Relaxed crystal structures

Sr2CeF8 (I-42m), relaxed in r2SCAN:
{"group": "I-42m", "cell": {"a": 5.554, "c": 12.021}, "sites": [["Sr", "4e", 0, 0, 0.329], ["Ce", "2a", 0, 0, 0], ["F", "8i", 0.1781, 0.1781, 0.164], ["F", "8i", 0.2358, 0.2358, 0.4493]]}

YbLu2F8 (Cm), relaxed in r2SCAN:
{"group": "Cm", "cell": {"a": 6.765, "b": 9.966, "c": 4.169, "beta": 103.36}, "sites": [["Lu", "4b", 0, 0.1792, 0], ["Yb", "2a", 0.4925, 0, 0.5995], ["F", "2a", 0.1273, 0, 0.2958], ["F", "2a", 0.8774, 0, 0.7036], ["F", "4b", 0.1889, 0.3651, 0.0624], ["F", "4b", 0.3047, 0.1353, 0.9094], ["F", "4b", 0.4943, 0.2429, 0.4944]]}

Bi2HgF8 (R-3m), relaxed in PBEsol:
{"group": "R-3m", "cell": {"a": 4.073, "c": 30.615}, "sites": [["Hg", "3a", 0, 0, 0], ["Bi", "6c", 0, 0, 0.2252], ["F", "6c", 0, 0, 0.071], ["F", "6c", 0, 0, 0.1495], ["F", "6c", 0, 0, 0.3033], ["F", "6c", 0, 0, 0.4422]]}

Bi2HgF8 (C2/m), relaxed in PBEsol:
{"group": "C2/m", "cell": {"a": 7.64, "b": 3.844, "c": 10.638, "beta": 103.96}, "sites": [["Bi", "4i", 0.2989, 0, 0.6751], ["Hg", "2a", 0, 0, 0], ["F", "4i", 0.0463, 0, 0.2125], ["F", "4i", 0.1473, 0, 0.4516], ["F", "4i", 0.3216, 0, 0.9081], ["F", "4i", 0.4053, 0, 0.3268]]}

Bi2HgF8 (C2/m), relaxed in r2SCAN:
{"group": "C2/m", "cell": {"a": 7.551, "b": 3.886, "c": 10.599, "beta": 103.2}, "sites": [["Bi", "4i", 0.2907, 0, 0.6752], ["Hg", "2a", 0, 0, 0], ["F", "4i", 0.0542, 0, 0.213], ["F", "4i", 0.1497, 0, 0.4511], ["F", "4i", 0.3163, 0, 0.91], ["F", "4i", 0.4134, 0, 0.3275]]}

Lu2HgF8 (C2/m), relaxed in PBEsol:
{"group": "C2/m", "cell": {"a": 7.551, "b": 3.55, "c": 10.394, "beta": 104.53}, "sites": [["Lu", "4i", 0.3098, 0, 0.6685], ["Hg", "2a", 0, 0, 0], ["F", "4i", 0.0435, 0, 0.2199], ["F", "4i", 0.1421, 0, 0.4585], ["F", "4i", 0.3109, 0, 0.894], ["F", "4i", 0.3876, 0, 0.3305]]}

Lu2HgF8 (C2/m), relaxed in PBEsol:
{"group": "C2/m", "cell": {"a": 6.723, "b": 9.746, "c": 4.23, "beta": 103.39}, "sites": [["Hg", "2a", 0, 0, 0], ["Lu", "4h", 0, 0.317, 0.5], ["F", "8j", 0.197, 0.1351, 0.5887], ["F", "4i", 0.3777, 0, 0.204], ["F", "4g", 0, 0.2331, 0]]}
